Relaxed crystal structures

Lu2NiSb4 (P-4m2), relaxed in r2SCAN:
{"group": "P-4m2", "cell": {"a": 4.276, "c": 9.152}, "sites": [["Lu", "2g", 0, 0.5, 0.2329], ["Ni", "1a", 0, 0, 0], ["Sb", "1c", 0.5, 0.5, 0.5], ["Sb", "1d", 0, 0, 0.5], ["Sb", "2g", 0, 0.5, 0.8668]]}

Rb2NiSb2 (Cmcm), relaxed in r2SCAN:
{"group": "Cmcm", "cell": {"a": 7.476, "b": 14.374, "c": 6.395}, "sites": [["Rb", "4c", 0, 0.8001, 0.25], ["Rb", "4c", 0, 0.3929, 0.25], ["Ni", "4a", 0, 0, 0], ["Sb", "8g", 0.1869, 0.0954, 0.25]]}
